Relaxed structures: P4/nmm BiOCl(001) on Cmcm Sr2Ta2O7(010)

3 cells of BiOCl(001) on 2 of Sr2Ta2O7(010), with [100] along [100]; the film is strained by +1.6% and −2.6% in the plane and +1.0% along its normal. The learned potential PET-MAD placed the film on the substrate, for up to three pairs of terminations. DFT then relaxed up to 6 Å on each side of the interface, with the rest of the substrate held and the rest of the film rigid, and the same atoms of each slab alone.

The interface (18 Bi, 18 Cl, 74 O, 16 Sr and 16 Ta atoms), relaxed in r2SCAN+rVV10:
142
Lattice="3.9549 0 0 0 11.3787 0 0 0 60.48" pbc="T T F"
O 1.979 2.858 6.558
O 1.978 5.657 6.57
O 1.979 8.547 6.558
O 1.978 11.347 6.57
Sr 0 4.257 7.063
Sr 0 9.946 7.063
Ta 1.979 1.418 7.677
Ta 1.979 7.107 7.677
O 0 1.422 8.04
O 0 7.112 8.04
O 1.977 0.03 9.407
O 1.975 2.824 9.398
O 1.977 5.72 9.407
O 1.975 8.513 9.398
Sr 0.005 1.424 10.643
Ta 1.982 4.268 10.631
Sr 0.005 7.113 10.643
Ta 1.982 9.958 10.631
O 0 4.267 10.839
O 0 9.956 10.839
O 1.977 0 12.121
O 1.977 2.845 12.121
O 1.977 5.689 12.121
O 1.977 8.534 12.121
O 0 1.422 13.402
O 0 7.112 13.402
Ta 1.977 1.422 13.618
Sr 0 4.267 13.576
Ta 1.977 7.112 13.618
Sr 0 9.956 13.576
O 1.977 2.893 14.826
O 1.977 5.641 14.826
O 1.977 8.582 14.826
O 1.977 11.331 14.826
O 0 4.267 16.185
O 0 9.956 16.185
Ta 1.977 4.267 16.471
Ta 1.977 9.956 16.471
O 1.977 2.907 17.743
O 1.977 5.627 17.743
O 1.977 8.596 17.743
O 1.977 11.317 17.743
Sr 0 1.422 17.909
Sr 0 7.112 17.909
Sr 1.977 4.267 19.925
Sr 1.977 9.956 19.925
O 0 0.062 20.091
O 0 2.783 20.091
O 0 5.751 20.091
O 0 8.472 20.091
Ta 0 1.422 21.363
Ta 0 7.112 21.363
O 1.977 1.422 21.649
O 1.977 7.112 21.649
O 0 0.048 23.008
O 0 2.796 23.008
O 0 5.737 23.008
O 0 8.486 23.008
Ta 0 4.267 24.217
Ta 0 9.956 24.217
Sr 1.977 1.422 24.258
Sr 1.977 7.112 24.258
O 1.977 4.267 24.432
O 1.977 9.956 24.432
O 0 0 25.713
O 0 2.845 25.713
O 0 5.689 25.713
O 0 8.534 25.713
O 1.978 1.422 27.008
O 1.978 7.11 27.009
Ta 0 1.423 27.208
Sr 1.977 4.261 27.192
Ta 0 7.112 27.199
Sr 1.978 9.965 27.191
O 0 2.89 28.413
O 0 5.677 28.446
O 0 8.557 28.434
O 0 11.343 28.422
O 1.978 4.288 29.785
O 1.978 9.934 29.784
Ta 0 4.261 30.145
Ta 0 9.947 30.143
Sr 1.978 7.096 30.749
Sr 1.978 1.407 30.916
O 0 2.805 31.239
O 0 0.014 31.252
O 0 5.671 31.311
O 0 8.526 31.295
Cl 1.978 3.289 33.653
Cl 1.978 7.118 33.695
Cl 1.978 10.94 33.657
Bi 0.002 1.428 35.006
Bi 0.001 5.198 34.954
Bi 0.001 9.034 34.958
O 1.979 1.421 36.236
O 1.978 5.207 36.199
O 3.954 7.116 36.23
O 1.978 9.015 36.202
O 0 3.327 36.269
O 0 10.908 36.27
Bi 1.978 3.328 37.508
Bi 1.977 7.111 37.469
Bi 1.978 10.897 37.51
Cl 0 1.423 38.835
Cl 0 5.216 38.835
Cl 0 9.009 38.835
Cl 1.977 3.32 41.04
Cl 1.977 7.113 41.04
Cl 1.977 10.905 41.04
Bi 3.954 1.423 42.383
Bi 3.954 5.216 42.383
Bi 3.954 9.009 42.383
O 1.977 1.423 43.631
O 1.977 5.216 43.631
O 1.977 9.009 43.631
O 0 3.32 43.67
O 0 7.113 43.67
O 0 10.906 43.67
Bi 1.978 3.32 44.917
Bi 1.978 7.113 44.917
Bi 1.978 10.905 44.917
Cl 0 1.423 46.259
Cl 0 5.216 46.259
Cl 0 9.009 46.259
Cl 1.977 3.32 48.465
Cl 1.977 7.113 48.465
Cl 1.977 10.905 48.465
Bi 3.951 1.427 49.812
Bi 3.951 5.22 49.812
Bi 3.951 9.013 49.812
O 1.976 1.426 51.046
O 1.976 5.219 51.046
O 1.976 9.012 51.046
O 3.951 3.322 51.091
O 3.951 7.115 51.091
O 3.951 10.908 51.091
Bi 1.97 3.319 52.33
Bi 1.97 7.112 52.33
Bi 1.97 10.905 52.33
Cl 3.953 1.425 53.716
Cl 3.953 5.218 53.716
Cl 3.953 9.011 53.716

The strained slab of P4/nmm BiOCl(001) alone (18 Bi, 18 Cl and 18 O atoms), relaxed in r2SCAN+rVV10:
54
Lattice="3.9549 0 0 0 11.3787 0 0 0 33.6" pbc="T T F"
Cl 1.976 3.324 6.732
Cl 1.977 7.117 6.736
Cl 1.977 10.909 6.738
Bi 3.951 1.425 8.121
Bi 3.95 5.217 8.122
Bi 3.95 9.009 8.122
O 1.977 1.425 9.361
O 3.954 3.323 9.405
O 1.977 5.22 9.361
O 3.954 7.115 9.406
O 1.976 9.011 9.362
O 0 10.909 9.404
Bi 1.975 3.324 10.641
Bi 1.975 7.116 10.642
Bi 1.976 10.91 10.641
Cl 0.002 1.424 11.987
Cl 0.002 5.216 11.987
Cl 0.002 9.009 11.987
Cl 1.979 3.32 14.193
Cl 1.979 7.113 14.193
Cl 1.979 10.906 14.193
Bi 0.001 1.424 15.535
Bi 0.001 5.216 15.535
Bi 0.001 9.009 15.535
O 1.979 1.424 16.783
O 0.001 3.32 16.822
O 1.979 5.217 16.783
O 0.001 7.113 16.822
O 1.979 9.01 16.783
O 0.001 10.906 16.822
Bi 1.979 3.32 18.069
Bi 1.979 7.113 18.069
Bi 1.979 10.906 18.069
Cl 0.002 1.424 19.411
Cl 0.002 5.216 19.411
Cl 0.002 9.009 19.411
Cl 1.979 3.32 21.617
Cl 1.979 7.113 21.617
Cl 1.979 10.906 21.617
Bi 3.953 1.427 22.964
Bi 3.953 5.22 22.964
Bi 3.953 9.013 22.964
O 1.977 1.426 24.198
O 3.953 3.322 24.243
O 1.977 5.219 24.198
O 3.953 7.115 24.243
O 1.977 9.012 24.198
O 3.953 10.908 24.243
Bi 1.972 3.32 25.482
Bi 1.972 7.113 25.482
Bi 1.972 10.905 25.482
Cl 3.954 1.425 26.868
Cl 3.954 5.218 26.868
Cl 3.954 9.011 26.868
